Relaxed structures from a DFT study of the (0001) twin boundary in WC-type WC

They can include metastable forms and reference structures, such as a clean host or a free molecule. Learned potentials proposed many of the starting structures, and made any amorphous part.

One form of the boundary (WC), relaxed in r2SCAN:
{"group": "P6_3/mmc", "cell": {"a": 2.913, "c": 28.418}, "sites": [["C", "2c", "1/3", "2/3", 0.25], ["C", "4f", "1/3", "2/3", 0.0509], ["C", "4f", "1/3", "2/3", 0.1502], ["W", "2a", 0, 0, 0], ["W", "4e", 0, 0, 0.1002], ["W", "4e", 0, 0, 0.2001]]}

One form of the boundary (WC), relaxed in r2SCAN:
{"group": "P6_3/mmc", "cell": {"a": 2.913, "c": 22.486}, "sites": [["C", "2a", 0, 0, 0], ["C", "2b", 0, 0, 0.25], ["C", "4e", 0, 0, 0.1242], ["W", "4f", "1/3", "2/3", 0.5613], ["W", "4f", "1/3", "2/3", 0.6868]]}

The cleaved cell (8 C and 8 W atoms), relaxed in r2SCAN:
16
Lattice="2.9127 0 0 -1.4563 2.5224 0 0 0 35.4861" pbc="T T F"
W -0.003 0.844 7.318
C 1.453 0.003 8.67
W -0.003 0.844 10.116
C 1.453 0.003 11.524
W -0.003 0.844 12.955
C 1.453 0.003 14.356
W -0.003 0.844 15.777
C 1.453 0.003 17.152
W 1.453 1.685 18.532
C 1.453 0.003 19.945
W 1.453 1.685 21.359
C 1.453 0.003 22.77
W 1.453 1.685 24.199
C 1.453 0.003 25.576
W 1.453 1.685 27.088
C 1.453 0.003 28.168

The cleaved cell (8 C and 8 W atoms), relaxed in r2SCAN:
16
Lattice="2.9127 0 0 -1.4563 2.5224 0 0 0 35.4861" pbc="T T F"
C 1.453 0.003 7.315
W -0.003 0.844 8.396
C 1.453 0.003 9.909
W -0.003 0.844 11.285
C 1.453 0.003 12.715
W -0.003 0.844 14.127
C 1.453 0.003 15.541
W -0.003 0.844 16.953
C 1.453 0.003 18.334
W 1.453 1.685 19.709
C 1.453 0.003 21.131
W 1.453 1.685 22.532
C 1.453 0.003 23.964
W 1.453 1.685 25.372
C 1.453 0.003 26.818
W 1.453 1.685 28.171

The cleaved cell (5 C and 5 W atoms), relaxed in r2SCAN:
10
Lattice="1.4563 -2.5224 0 1.4563 2.5224 0 0 0 27.1785" pbc="T T F"
W 0.005 0.003 7.367
C 1.462 0.844 8.721
W 0.005 0.003 10.166
C 1.462 0.844 11.572
W 0.005 0.003 13.008
C 1.462 0.844 14.412
W 0.005 0.003 15.845
C 1.462 0.844 17.221
W 0.005 0.003 18.731
C 1.462 0.844 19.811
